Relaxed crystal structures

Ca2AlNbO6 (I4/m), relaxed in r2SCANh:
{"group": "I4/m", "cell": {"a": 5.347, "c": 7.707}, "sites": [["Ca", "4d", 0, 0.5, 0.25], ["Al", "2a", 0, 0, 0], ["Nb", "2b", 0, 0, 0.5], ["O", "4e", 0, 0, 0.2449], ["O", "8h", 0.1917, 0.2988, 0]]}

Ba2LuNbO6 (I4/m), relaxed in r2SCANh:
{"group": "I4/m", "cell": {"a": 5.917, "c": 8.375}, "sites": [["Ba", "4d", 0, 0.5, 0.25], ["Lu", "2a", 0, 0, 0], ["Nb", "2b", 0, 0, 0.5], ["O", "4e", 0, 0, 0.2623], ["O", "8h", 0.253, 0.2716, 0]]}

LiLu2NbO6 (R3), relaxed in r2SCANh:
{"group": "R3", "cell": {"a": 5.455, "c": 14.552}, "sites": [["Lu", "3a", 0, 0, 0.149], ["Lu", "3a", 0, 0, 0.3661], ["Nb", "3a", 0, 0, 0.6517], ["Li", "3a", 0, 0, 0.8505], ["O", "9b", 0.2719, -0.0585, 0.2573], ["O", "9b", -0.2925, -0.0138, 0.7486]]}

AgNbO3 (R3c), relaxed in r2SCANh:
{"group": "R3c", "cell": {"a": 5.53, "c": 13.822}, "sites": [["Ag", "6a", 0, 0, 0.27], ["Nb", "6a", 0, 0, 0.0254], ["O", "18b", 0.1062, 0.3341, 0.0934]]}

LuCd2NbO6 (R3), relaxed in r2SCANh:
{"group": "R3", "cell": {"a": 5.553, "c": 14.422}, "sites": [["Cd", "3a", 0, 0, 0.288], ["Cd", "3a", 0, 0, 0.7956], ["Nb", "3a", 0, 0, 0.0171], ["Lu", "3a", 0, 0, 0.5183], ["O", "9b", 0.0512, 0.3247, 0.0841], ["O", "9b", -0.3682, -0.0692, 0.591]]}

LuCd2NbO6 (R3), relaxed in r2SCANh:
{"group": "R3", "cell": {"a": 5.543, "c": 14.72}, "sites": [["Cd", "3a", 0, 0, 0.365], ["Cd", "3a", 0, 0, 0.6369], ["Nb", "3a", 0, 0, 0.1508], ["Lu", "3a", 0, 0, 0.8565], ["O", "9b", 0.2832, 0.0023, 0.2426], ["O", "9b", -0.3375, -0.0501, 0.7557]]}

Ag2TaNbO6 (R3), relaxed in r2SCANh:
{"group": "R3", "cell": {"a": 5.523, "c": 13.761}, "sites": [["Ag", "3a", 0, 0, 0.27], ["Ag", "3a", 0, 0, 0.7704], ["Nb", "3a", 0, 0, 0.0242], ["Ta", "3a", 0, 0, 0.5238], ["O", "9b", 0.1102, 0.3346, 0.0967], ["O", "9b", -0.3345, -0.109, 0.5967]]}

TlBa2NbO6 (Fm-3m), relaxed in r2SCANh:
{"group": "Fm-3m", "cell": {"a": 8.405}, "sites": [["Ba", "8c", 0.25, 0.25, 0.25], ["Tl", "4a", 0, 0, 0], ["Nb", "4b", 0.5, 0.5, 0.5], ["O", "24e", 0.2646, 0, 0]]}
